Relaxed surfaces of GdAsO4 (I41/a)

Miller indices refer to the conventional cell with roughly a = 5.0 Å, c = 11.4 Å. A slab's termination, or an adsorbate's site, needn't be the most stable one. Unless it was free, the lattice is the bulk crystal's, which may come from another functional.

A (101) slab (6 As, 6 Gd and 24 O atoms), relaxed in r2SCAN:
36
Lattice="5.0461 0 0 -2.5231 6.219 0 0 0 28.0635" pbc="T T F"
O 0.33 2.848 7.585
O 1.78 5.183 7.909
Gd 3.868 1.146 7.968
O 1.847 0.108 8.463
As 1.266 3.764 8.645
O 2.673 2.834 9.021
O -0.081 1.279 9.858
As 1.258 0.222 10.015
O 0.512 4.078 10.156
O -1.976 5.121 10.807
O 2.497 0.777 11.031
Gd 3.778 2.879 11.147
Gd 1.264 5.458 12.294
O -0.011 1.317 12.476
O 1.954 3.169 12.662
O -0.548 4.143 13.084
As 1.254 1.845 13.466
O 2.521 0.753 13.76
O 2.524 5.544 14.303
As -1.256 4.452 14.597
O 0.546 2.154 14.979
O 3.09 3.127 15.401
O 0.01 4.98 15.587
Gd 3.78 0.839 15.77
Gd 1.267 3.418 16.917
O 2.548 5.52 17.032
O 1.974 1.176 17.256
O -0.514 2.218 17.907
As -1.26 6.075 18.048
O 0.079 5.018 18.205
O 2.371 3.463 19.042
As 3.778 2.533 19.418
O -1.849 6.189 19.6
Gd 1.175 5.151 20.096
O 3.265 1.114 20.155
O -0.331 3.449 20.478

A (001) slab (4 As, 4 Gd and 16 O atoms), relaxed in r2SCAN:
24
Lattice="5.0461 0 0 0 5.0461 0 0 0 25.6864" pbc="T T F"
O 1.657 2.61 7.693
O 3.389 4.959 7.693
As 2.523 3.785 8.531
Gd 0 1.262 8.641
O 3.751 2.993 9.451
O 1.295 4.576 9.451
O 3.788 0.531 10.552
O 1.258 1.992 10.552
As 2.523 1.262 11.424
Gd 0 3.785 11.416
O 1.803 0.005 12.308
O 3.243 2.518 12.308
O 4.326 0.006 13.378
O 0.72 2.517 13.378
As 0 1.262 14.264
Gd 2.523 3.785 14.271
O 1.265 0.531 15.134
O 3.781 1.992 15.134
O 1.228 2.993 16.236
O 3.818 4.576 16.236
Gd 2.523 1.262 17.047
As 0 3.785 17.155
O 4.18 2.61 17.993
O 0.866 4.959 17.993

A (123) slab (12 As, 12 Gd and 48 O atoms), relaxed in r2SCAN with the first 28 atoms held:
72
Lattice="6.7113 0 0 -1.897 11.1228 0 0 0 27.9856" pbc="T T F"
O 2.2 3.892 11.568
As 0.291 8.062 11.812
As 3.647 6.345 12.296
O 1.737 10.515 12.54
O 4.199 7.903 12.682
Gd 0.291 4.628 12.781
O 4.602 5.044 12.822
O 1.786 1.367 12.966
O 2.151 6.173 13.081
O 6.047 2.495 13.225
Gd 3.647 2.911 13.266
O 4.553 10.759 13.365
O 0.303 8.147 13.507
As 0.291 1.194 13.75
As 1.75 10.6 14.235
O 1.737 3.647 14.479
O 4.199 1.035 14.62
Gd 5.105 8.883 14.72
O 2.705 9.299 14.761
O -0.111 5.622 14.905
O 0.254 10.428 15.02
O 4.15 6.75 15.164
Gd 1.75 7.166 15.205
O 4.553 3.891 15.304
O 0.303 1.279 15.446
As 5.105 5.449 15.689
As 1.75 3.732 16.174
O -0.16 7.902 16.418
O -1.112 8.734 6.95
O 3.894 6.414 7.771
As 5.013 7.741 8.075
O -0.435 6.706 8.725
O 5.028 2.514 8.77
O 2.263 4.676 8.927
Gd 2.018 6.954 9.063
Gd 4.831 4.798 9.192
O 3.914 8.493 9.21
O 1.776 2.059 9.471
O 2.186 11.042 9.717
As 4.987 1.359 9.968
As 1.551 3.595 10.022
O -0.058 4.051 10.361
O 6.421 0.638 10.572
O 3.585 6.15 10.622
Gd 2.133 0.366 10.911
O 1.762 8.261 10.95
O 4.064 2.003 11.243
O -0.654 9.333 11.166
Gd 3.651 9.671 11.206
O -0.17 6.506 11.433
O 2.21 5.288 16.552
O 4.688 9.791 16.743
Gd 5.101 2.123 16.779
O 2.694 2.461 16.819
O 0.279 3.534 17.036
Gd 1.805 0.306 17.074
O 4.228 0.034 17.414
O 5.167 5.645 17.363
O 2.098 7.743 17.625
As 0.489 8.199 17.964
As 3.765 10.436 18.018
O 6.566 0.753 18.269
O 0.264 9.735 18.515
O 4.837 3.301 18.774
Gd 3.921 6.997 18.794
Gd 0.022 4.84 18.922
O -0.223 7.118 19.059
O 3.724 9.281 19.216
O 2.475 5.088 19.26
As 3.739 4.054 19.909
O 4.857 5.38 20.214
O 3.152 3.059 21.034

A (112) slab (8 As, 8 Gd and 32 O atoms), relaxed in r2SCAN:
48
Lattice="6.7113 0 0 0 7.1363 0 0 0 27.7552" pbc="T T F"
O 4.745 2.908 7.593
O 1.24 3.122 8.533
O 3.159 5.181 8.652
O 0.646 5.918 9.037
As 4.964 2.616 9.165
As 1.708 4.562 9.248
Gd 1.531 1.034 9.436
O 5.948 1.189 9.397
Gd 5.016 6.093 9.499
O 3.528 2.144 10.023
O 5.537 3.969 10.107
O 3.096 6.703 10.776
O 1.699 4.189 10.943
O 5.955 6.608 11.599
O 1.218 1.311 11.659
O 5.516 2.272 12.216
Gd 3.172 2.692 12.297
Gd 6.533 4.416 12.334
As 6.454 0.884 12.401
As 3.118 6.264 12.406
O 4.092 4.87 12.496
O 1.626 5.878 13.118
O 3.682 0.515 13.21
O 1.247 3.041 13.704
O 6.484 0.527 14.051
O 4.05 3.053 14.545
O 6.106 4.827 14.637
As 4.614 4.44 15.349
O 3.639 5.835 15.259
As 1.277 2.684 15.354
Gd 1.199 6.288 15.42
Gd 4.56 0.876 15.457
O 2.215 1.296 15.539
O 6.513 2.257 16.095
O 1.776 4.096 16.156
O 6.033 6.515 16.812
O 4.636 4.002 16.979
O 2.194 6.735 17.648
O 4.204 1.424 17.732
Gd 6.201 2.534 18.319
Gd 2.716 4.612 18.256
O 1.784 2.379 18.358
As 6.024 6.142 18.507
As 2.768 0.953 18.59
O 0.374 4.787 18.718
O 4.573 5.523 19.103
O 6.492 0.446 19.222
O 2.987 0.661 20.162
